Relaxed structures: I41/a NbO2(101) on P63mc CdS(11-20)

1 cell of NbO2(101) on 2 of CdS(11-20), with [1-1-1] along [1-101]; the film is strained by −1.2% and −3.8% in the plane and +2.6% along its normal. The learned potential PET-MAD placed the film on the substrate, for up to three pairs of terminations. DFT then relaxed up to 6 Å on each side of the interface, with the rest of the substrate held and the rest of the film rigid, and the same atoms of each slab alone.

The interface (36 Cd, 80 Nb, 160 O and 36 S atoms), relaxed in r2SCAN+rVV10:
312
Lattice="6.7608 7.1867 0 -6.7608 7.1867 0 0 0 60.48" pbc="T T F"
S 0.743 2.268 7.163
S -2.638 4.917 7.167
S 4.123 4.918 7.167
S 0.743 9.455 7.163
Cd -0.332 4.382 7.781
Cd -3.713 9.989 7.781
Cd 3.048 9.989 7.781
Cd -0.332 11.569 7.781
Cd -0.008 1.165 9.284
Cd -3.39 6.02 9.288
Cd 3.371 6.02 9.288
Cd -0.008 8.352 9.284
S 0.806 5.948 9.384
S -2.574 8.425 9.384
S 4.187 8.425 9.384
S 0.806 13.135 9.384
S 0.809 2.373 11.406
S -2.571 4.813 11.407
S 4.19 4.813 11.407
S 0.809 9.56 11.406
Cd -0.023 4.767 11.477
Cd -3.404 9.604 11.477
Cd 3.357 9.604 11.477
Cd -0.023 11.954 11.477
Cd 0.003 1.198 13.503
Cd -3.378 5.989 13.503
S 0.842 5.989 13.503
Cd 3.383 5.989 13.503
S -2.538 8.384 13.503
Cd 0.003 8.384 13.503
S 4.223 8.384 13.503
S 0.842 13.176 13.503
S 0.842 2.396 15.578
S -2.538 4.791 15.578
Cd 0.003 4.791 15.578
S 4.223 4.791 15.578
Cd -3.378 9.582 15.578
S 0.842 9.582 15.578
Cd 3.383 9.582 15.578
Cd 0.003 11.978 15.578
Cd 0.003 1.198 17.652
Cd -3.378 5.989 17.652
S 0.842 5.989 17.652
Cd 3.383 5.989 17.652
S -2.538 8.384 17.652
Cd 0.003 8.384 17.652
S 4.223 8.384 17.652
S 0.842 13.176 17.652
Cd -0.104 4.794 19.637
Cd -0.118 11.985 19.635
S 0.855 2.462 19.661
Cd -3.363 9.582 19.734
S 0.812 9.639 19.685
Cd 3.351 9.598 19.703
S -2.623 4.82 19.83
S 4.126 4.82 19.838
S 0.765 6.127 21.611
S 0.781 13.291 21.611
Cd -0.003 1.318 21.726
S 4.233 8.276 21.702
S -2.553 8.319 21.823
Cd -0.025 8.527 21.79
Cd -3.493 5.931 22.007
Cd 3.253 5.926 22.037
Cd -0.384 4.976 23.464
Cd -0.402 12.155 23.459
Cd 3.615 9.518 23.74
S 0.966 9.871 23.719
S 0.815 2.607 23.765
Cd -3.346 9.531 23.841
S -2.745 4.795 24.187
S 4.011 4.788 24.193
O 1.109 5.876 24.865
O 1.092 13.148 24.883
O 3.126 7.882 25.221
O -3.679 7.896 25.47
O -0.761 7.771 25.656
O 5.829 7.8 25.725
Nb 1.615 11.552 25.727
Nb -5.864 7.886 25.79
Nb 1.607 4.393 25.873
Nb 1.233 7.886 25.852
O -2.356 2.831 26.491
O -2.19 10.015 26.482
O 1.357 2.497 26.58
O 1.34 9.772 26.58
Nb -2.267 8.183 26.676
O -0.11 11.816 26.736
O -0.081 4.556 26.917
Nb 4.17 8.225 26.873
O -3.949 4.833 27.167
O 2.848 4.767 27.247
Nb -1.939 4.615 27.316
Nb -1.898 11.819 27.334
O -5.508 6.9 27.523
O 1.139 6.769 27.561
O -2.082 6.589 27.88
O 4.646 6.588 27.929
Nb 1.032 1.597 28.345
Nb 1.347 8.705 28.29
Nb 1.202 12.297 28.428
O -0.814 1.597 28.497
O -3.492 8.695 28.472
O -0.758 8.742 28.527
O 3.267 8.735 28.642
Nb 1.3 5.211 28.692
O -2.066 3.828 29.082
O -2.077 11.021 29.181
O 1.307 3.38 29.329
O 1.196 10.579 29.27
Nb 4.88 5.732 29.741
Nb -2.183 5.766 29.731
Nb -2.149 9.117 29.737
O -4.135 5.754 29.833
O 2.827 5.771 29.91
O -0.189 5.736 30.016
O 0.028 13.036 29.955
Nb 4.622 9.281 30.121
O -5.432 8.176 30.335
O 1.237 8.191 30.422
O -2.064 7.544 30.838
O 4.689 7.506 30.794
Nb 1.365 6.429 31.085
O -0.593 2.72 31.213
O -3.469 9.91 31.313
O -0.813 9.933 31.257
O 3.12 9.901 31.277
Nb -5.389 6.582 31.393
Nb 1.069 9.999 31.439
Nb 1.394 2.791 31.48
O -2.063 5.138 31.818
O 4.726 5.13 31.797
O 1.311 11.864 32.005
O 1.301 4.718 32.144
Nb -2.124 3.351 32.471
O -0.174 14.087 32.639
O -3.893 6.923 32.664
O 0.033 6.89 32.707
O 2.701 6.941 32.692
Nb -2.102 10.709 32.828
Nb -1.853 6.938 32.868
Nb 4.599 6.955 32.886
O 1.239 9.132 33.234
O 1.243 2.016 33.417
O -2.003 8.822 33.397
O 4.748 8.893 33.581
Nb 1.38 11.073 33.919
Nb 1.078 3.9 33.953
Nb -5.412 7.317 33.988
O -3.479 3.893 34.114
O -0.809 3.946 34.12
O 3.127 3.905 34.124
O -0.597 11.127 34.209
Nb 1.363 7.49 34.345
O -2.083 6.125 34.682
O 4.665 6.158 34.798
O 1.315 5.697 34.985
O 1.283 12.901 35.022
Nb -2.171 8.055 35.337
Nb 4.914 8.023 35.372
Nb -2.156 11.445 35.424
O 0.035 0.896 35.546
O -4.068 8.116 35.512
O -0.175 8.109 35.58
O 2.869 8.121 35.562
Nb -2.147 4.411 35.732
O 1.27 3.296 35.974
O 1.286 10.51 36.041
O -2.045 2.636 36.397
O -2.031 9.852 36.465
Nb 1.365 8.737 36.71
O -0.593 5.028 36.839
O -3.641 5.023 36.902
O 3.292 5.032 36.938
O -0.813 12.242 36.882
Nb 1.372 1.704 37.018
Nb 1.394 5.099 37.105
Nb 1.069 12.307 37.065
O -2.063 7.446 37.444
O 4.726 7.438 37.422
O -5.449 6.985 37.63
O 1.301 7.026 37.77
Nb -2.124 5.66 38.096
O -0.173 2.022 38.264
O -3.893 9.231 38.29
O 0.033 9.198 38.332
O 2.701 9.249 38.317
Nb 4.659 5.831 38.453
Nb -1.853 9.246 38.493
Nb 4.599 9.263 38.511
O 1.239 11.44 38.86
O 1.243 4.324 39.042
O -2.003 11.13 39.023
O -2.013 4.015 39.206
Nb -5.381 6.195 39.544
Nb 1.349 2.439 39.613
Nb 1.078 6.208 39.579
O -3.479 6.201 39.739
O 3.127 6.213 39.749
O -0.809 6.254 39.746
O -0.597 13.435 39.834
Nb 1.363 9.798 39.971
O -2.083 8.433 40.307
O 4.665 8.466 40.424
O -5.478 8.022 40.647
O 1.315 8.006 40.61
Nb -1.847 3.144 40.997
Nb 4.605 6.566 41.049
Nb -2.171 10.363 40.962
O 2.693 3.237 41.138
O 0.035 3.204 41.171
O -0.175 10.417 41.206
O 2.869 10.43 41.187
Nb -2.146 6.719 41.357
O 1.27 5.604 41.599
O 1.286 12.818 41.666
O -2.045 4.944 42.023
O -2.031 12.161 42.09
Nb 1.365 11.046 42.336
O -3.641 7.331 42.528
O -0.593 7.336 42.464
O 5.948 7.363 42.508
Nb 1.372 4.012 42.643
O 3.292 7.34 42.564
Nb -5.692 7.429 42.69
Nb 1.394 7.408 42.73
O -2.035 2.559 43.047
O -2.063 9.755 43.069
O 1.311 2.107 43.256
O 1.301 9.335 43.395
Nb -2.124 7.968 43.721
O -0.173 4.33 43.89
O -4.06 4.371 43.943
O 2.868 4.353 43.915
O 0.033 11.507 43.957
Nb -2.162 4.384 44.136
Nb 4.659 8.139 44.079
Nb -1.853 11.555 44.119
O -5.522 6.561 44.485
O 4.758 6.251 44.648
O 1.243 6.632 44.667
O -2.013 6.323 44.832
Nb 1.349 4.747 45.238
Nb -5.381 8.503 45.17
Nb 1.078 8.516 45.204
O -3.479 8.509 45.364
O 3.127 8.521 45.374
O -0.809 8.562 45.371
O -0.597 1.37 45.459
Nb 1.363 12.106 45.596
O -2.083 10.742 45.932
O -2.096 3.588 46.049
O 1.315 10.314 46.236
O 1.283 3.144 46.272
Nb -1.847 5.452 46.623
Nb 4.589 5.485 46.588
Nb 4.605 8.875 46.674
O 0.035 5.512 46.797
O 2.693 5.546 46.763
O -3.891 5.551 46.813
O -0.175 12.726 46.831
Nb -2.147 9.028 46.983
O 1.27 7.912 47.224
O -5.474 7.94 47.291
O -2.021 7.228 47.711
O 4.692 7.262 47.759
Nb -5.4 6.175 47.953
O -0.713 9.668 48.125
O -0.8 2.465 48.152
O -3.415 9.655 48.236
O 3.297 9.684 48.248
Nb 1.073 2.522 48.272
Nb 1.364 6.335 48.297
Nb 1.368 9.709 48.317
O -1.985 4.796 48.597
O -2.073 11.976 48.579
O 1.377 4.414 48.761
O 1.292 11.647 48.951
O -4.03 6.611 49.607
O -0.011 6.562 49.62
O 2.709 6.636 49.598
Nb -2.061 3.143 49.737
Nb -2.141 6.382 49.747
Nb 4.833 6.39 49.72
Nb -2.001 10.34 49.745
O -0.032 13.77 49.651
O 1.287 1.702 50.092
O 1.254 8.854 50.156
O -1.947 8.38 50.288
O 4.713 8.377 50.282
Nb 1.268 3.698 50.6
Nb 1.267 10.841 50.699
O 3.118 3.549 51.024
O 3.106 10.663 51.134
O -0.504 3.702 51.217
Nb -5.427 7.255 51.311
O -0.508 10.833 51.311
Nb 1.324 7.279 51.414
O 1.423 5.462 51.727
O 4.696 6.197 51.744
O 1.422 12.645 51.729
O -2.08 6.194 51.763
Nb -2.139 4.245 52.082
Nb -2.171 11.442 52.08
Nb -2.062 8.383 52.244
Nb 4.728 8.374 52.236
O -0.136 0.749 52.34
O -3.962 7.973 52.296
O -0.148 7.915 52.432
O 2.804 7.946 52.381
O -2.073 2.73 53.347
O -2.162 9.925 53.35

The strained slab of I41/a NbO2(101) alone (80 Nb and 160 O atoms), relaxed in r2SCAN+rVV10:
240
Lattice="6.7608 7.1867 0 -6.7608 7.1867 0 0 0 43.2" pbc="T T F"
O 1.183 5.496 7.303
O 1.451 12.701 7.323
O 3.191 7.46 8.224
O 6.124 7.482 8.198
Nb 1.177 7.09 8.431
Nb 1.311 4.024 8.54
Nb -5.382 7.102 8.452
O -0.587 7.466 8.539
O -2.175 2.731 8.565
O -3.608 7.448 8.591
Nb 1.416 11.228 8.566
O 1.256 2.088 8.807
O 1.328 9.28 8.803
O -2.086 9.893 9.145
Nb 4.661 8.039 9.167
O 2.884 4.746 9.439
O -0.234 11.868 9.4
O -0.281 4.472 9.571
O -3.823 4.524 9.691
Nb -2.096 8.119 9.852
Nb -2.044 11.745 9.925
Nb -2.031 3.906 10.041
O -2.015 6.038 10.383
O -5.719 7.072 10.4
O 1.46 7.065 10.399
O 4.679 6.633 10.538
O -0.905 2.017 10.797
Nb 1.37 9.047 10.839
Nb 1.163 1.867 10.884
Nb 1.314 5.124 10.879
O 3.375 9.132 10.887
Nb 1.308 12.332 10.907
O -3.712 8.82 11.054
O -0.527 8.822 11.15
O -2.14 11.034 11.739
O 1.243 3.498 12.021
O -2.093 4.033 11.951
O 1.277 10.678 11.997
Nb 4.842 5.752 12.348
Nb -2.167 6.033 12.32
Nb -2.14 9.114 12.331
O -4.08 5.881 12.356
O -0.048 5.869 12.422
O 2.692 5.759 12.463
O -0.044 12.963 12.467
Nb 4.61 9.296 12.637
O -5.554 8.223 12.886
O 1.362 8.23 12.952
O 4.623 7.549 13.357
O -2.004 7.567 13.5
Nb 1.354 6.447 13.649
O -0.604 2.737 13.777
O 3.108 9.919 13.841
O -0.824 9.951 13.821
O -3.48 9.928 13.877
Nb 1.383 2.809 14.043
Nb -5.4 6.6 13.956
Nb 1.058 10.016 14.003
O 4.714 5.147 14.36
O -2.075 5.156 14.382
O 1.3 11.881 14.569
O 1.29 4.736 14.708
Nb -2.135 3.369 15.034
O -3.904 6.941 15.228
O -0.185 14.104 15.203
O 0.021 6.908 15.271
O 2.689 6.958 15.256
Nb -1.864 6.956 15.432
Nb 4.588 6.972 15.449
Nb -2.113 10.727 15.392
O 1.227 9.149 15.798
O 1.231 2.033 15.98
O -2.014 8.839 15.961
O 4.737 8.911 16.145
Nb 1.066 3.917 16.517
Nb 1.369 11.091 16.483
Nb -5.423 7.335 16.551
O -3.491 3.91 16.677
O 3.116 3.922 16.687
O -0.82 3.963 16.684
O -0.608 11.145 16.773
Nb 1.351 7.507 16.909
O -2.094 6.143 17.246
O 4.653 6.176 17.362
O 1.304 5.715 17.549
O 1.272 12.918 17.585
Nb 4.903 8.04 17.936
Nb -2.183 8.072 17.901
Nb -2.167 11.463 17.988
O 0.024 0.913 18.11
O -4.079 8.133 18.076
O -0.186 8.127 18.144
O 2.858 8.139 18.126
Nb -2.158 4.429 18.296
O 1.259 3.313 18.538
O 1.275 10.527 18.604
O -2.057 2.653 18.961
O -2.043 9.87 19.029
Nb 1.354 8.755 19.274
O -0.604 5.045 19.402
O -0.824 12.259 19.446
O -3.652 5.04 19.466
O 3.281 5.049 19.502
Nb 1.361 1.721 19.582
Nb 1.058 12.325 19.628
Nb 1.383 5.117 19.669
O -2.075 7.464 20.008
O 4.714 7.455 19.986
O -5.461 7.003 20.194
O 1.29 7.044 20.333
Nb -2.135 5.677 20.66
O -0.185 2.039 20.828
O -3.904 9.249 20.853
O 0.021 9.216 20.896
O 2.689 9.267 20.881
Nb 4.648 5.848 21.017
Nb -1.864 9.264 21.057
Nb 4.588 9.28 21.075
O 1.228 11.457 21.424
O 1.231 4.341 21.606
O -2.014 11.147 21.586
O -2.024 4.032 21.77
Nb -5.392 6.212 22.108
Nb 1.066 6.226 22.143
Nb 1.337 2.456 22.177
O -3.491 6.218 22.303
O 3.116 6.231 22.313
O -0.82 6.271 22.309
O -0.608 13.453 22.398
Nb 1.351 9.816 22.535
O -2.094 8.451 22.871
O 4.653 8.484 22.988
O -5.489 8.04 23.211
O 1.304 8.023 23.174
Nb -2.183 10.381 23.526
Nb -1.858 3.162 23.561
Nb 4.594 6.584 23.613
O 0.024 3.221 23.735
O 2.682 3.255 23.701
O -0.186 10.435 23.77
O 2.858 10.447 23.751
Nb -2.158 6.737 23.921
O 1.259 5.621 24.163
O 1.275 12.836 24.23
O -2.057 4.961 24.586
O -2.043 12.178 24.654
Nb 1.354 11.063 24.899
O -0.604 7.354 25.028
O -3.652 7.348 25.091
O 3.281 7.358 25.128
O 5.937 7.381 25.072
Nb 1.361 4.029 25.207
Nb -5.703 7.446 25.254
Nb 1.383 7.425 25.294
O -2.046 2.577 25.611
O -2.075 9.772 25.633
O 1.3 2.124 25.82
O 1.29 9.352 25.959
Nb -2.135 7.985 26.285
O -0.185 4.347 26.454
O -4.071 4.388 26.506
O 2.856 4.37 26.479
O 0.021 11.524 26.521
Nb 4.648 8.156 26.643
Nb -2.173 4.402 26.7
Nb -1.864 11.572 26.682
O -5.533 6.579 27.049
O 4.747 6.269 27.212
O 1.231 6.65 27.231
O -2.024 6.341 27.395
Nb -5.392 8.521 27.734
Nb 1.337 4.765 27.802
Nb 1.066 8.534 27.768
O -3.491 8.527 27.928
O 3.116 8.539 27.938
O -0.82 8.579 27.935
O -0.608 1.388 28.023
Nb 1.351 12.124 28.16
O -2.094 10.759 28.496
O -2.107 3.605 28.613
O 1.272 3.161 28.836
O 1.304 10.331 28.799
Nb -1.858 5.47 29.186
Nb 4.578 5.502 29.151
Nb 4.594 8.892 29.238
O 2.682 5.563 29.327
O 0.024 5.53 29.36
O -3.903 5.569 29.376
O -0.186 12.743 29.395
Nb -2.158 9.045 29.546
O 1.259 7.929 29.788
O -5.486 7.957 29.855
O -2.032 7.245 30.274
O 4.681 7.279 30.322
Nb -5.412 6.193 30.516
O -0.811 2.482 30.716
O -0.725 9.685 30.689
Nb 1.062 2.539 30.836
O -3.427 9.672 30.799
O 3.286 9.702 30.812
Nb 1.353 6.352 30.86
Nb 1.357 9.727 30.881
O -2.084 11.993 31.143
O -1.997 4.814 31.16
O 1.366 4.431 31.325
O 1.28 11.665 31.515
O -4.041 6.629 32.171
O -0.022 6.58 32.183
O 2.698 6.653 32.162
O -0.043 13.787 32.215
Nb -2.072 3.161 32.3
Nb -2.152 6.399 32.311
Nb 4.822 6.408 32.284
Nb -2.013 10.358 32.309
O 1.276 1.72 32.656
O 1.242 8.871 32.72
O 4.701 8.395 32.846
O -1.959 8.397 32.852
Nb 1.257 3.715 33.163
Nb 1.256 10.858 33.263
O 3.107 3.566 33.587
O 3.094 10.681 33.697
O -0.516 3.719 33.781
Nb -5.439 7.272 33.874
O -0.519 10.851 33.874
Nb 1.313 7.296 33.978
O 1.412 5.48 34.291
O -2.091 6.212 34.327
O 4.685 6.214 34.307
O 1.411 12.663 34.292
Nb -2.151 4.262 34.646
Nb -2.183 11.46 34.644
Nb -2.073 8.4 34.808
Nb 4.716 8.392 34.799
O -0.147 0.766 34.904
O -3.973 7.99 34.859
O 2.793 7.963 34.944
O -0.159 7.932 34.995
O -2.084 2.747 35.91
O -2.174 9.943 35.914
